Relaxed structures: P42/mnm SnO2(101) on P-31m BaSb2O6(11-20)

2 cells of SnO2(101) on 1 of BaSb2O6(11-20), with [10-1] along [0001]; the film is strained by +0.5% and −3.2% in the plane and +1.3% along its normal. The learned potential PET-MAD placed the film on the substrate, for up to three pairs of terminations. DFT then relaxed up to 6 Å on each side of the interface, with the rest of the substrate held and the rest of the film rigid, and the same atoms of each slab alone.

The strained slab of P42/mnm SnO2(101) alone (56 O and 28 Sn atoms), relaxed in r2SCAN+rVV10:
84
Lattice="5.7583 0 0 0 9.2031 0 0 0 32" pbc="T T F"
O 3.09 0.586 7.082
O 0.211 4.58 7.083
O 3.09 5.187 7.082
O 0.211 9.181 7.083
Sn 4.72 1.254 7.974
Sn 1.841 3.912 7.975
Sn 4.72 5.856 7.974
Sn 1.841 8.513 7.975
O 0.676 2.317 8.698
O 3.556 2.85 8.698
O 0.676 6.918 8.698
O 3.556 7.452 8.698
O 2.025 0.033 9.861
O 4.903 0.531 9.86
O 2.025 4.635 9.861
O 4.903 5.133 9.86
Sn 0.809 1.465 10.618
Sn 3.689 3.701 10.619
Sn 0.809 6.066 10.618
Sn 3.689 8.302 10.618
O 2.46 2.337 11.454
O 5.339 2.828 11.454
O 2.46 6.939 11.454
O 5.339 7.429 11.454
O 3.801 0.031 12.479
O 0.918 0.534 12.478
O 3.801 4.632 12.479
O 0.918 5.136 12.478
Sn 2.581 1.434 13.309
Sn 5.459 3.735 13.307
Sn 2.581 6.036 13.309
Sn 5.459 8.337 13.307
O 4.244 2.333 14.138
O 1.361 2.839 14.135
O 4.244 6.935 14.138
O 1.361 7.44 14.135
O 5.602 0.031 15.17
O 2.718 0.534 15.169
O 5.602 4.632 15.17
O 2.718 5.136 15.169
Sn 4.381 1.434 16
Sn 1.501 3.735 15.999
Sn 4.381 6.036 16
Sn 1.501 8.337 15.999
O 0.286 2.333 16.829
O 3.161 2.839 16.826
O 0.286 6.935 16.829
O 3.161 7.44 16.826
O 1.644 0.031 17.861
O 4.518 0.534 17.86
O 1.644 4.632 17.861
O 4.518 5.136 17.86
Sn 0.423 1.434 18.691
Sn 3.301 3.735 18.69
Sn 0.423 6.036 18.691
Sn 3.301 8.337 18.69
O 2.086 2.333 19.521
O 4.961 2.839 19.517
O 2.086 6.935 19.521
O 4.961 7.44 19.517
O 3.43 0.041 20.54
O 0.548 0.53 20.541
O 3.43 4.642 20.54
O 0.548 5.132 20.541
Sn 2.197 1.399 21.383
Sn 5.074 3.769 21.383
Sn 2.197 6.001 21.383
Sn 5.074 8.37 21.383
O 3.859 2.334 22.137
O 0.982 2.837 22.134
O 3.859 6.936 22.137
O 0.982 7.439 22.134
O 5.216 0.021 23.3
O 2.336 0.549 23.302
O 5.216 4.623 23.3
O 2.336 5.15 23.302
Sn 4.052 1.613 24.029
Sn 1.174 3.554 24.028
Sn 4.052 6.214 24.029
Sn 1.174 8.156 24.028
O 5.679 2.284 24.93
O 2.801 2.887 24.929
O 5.679 6.885 24.93
O 2.801 7.489 24.929
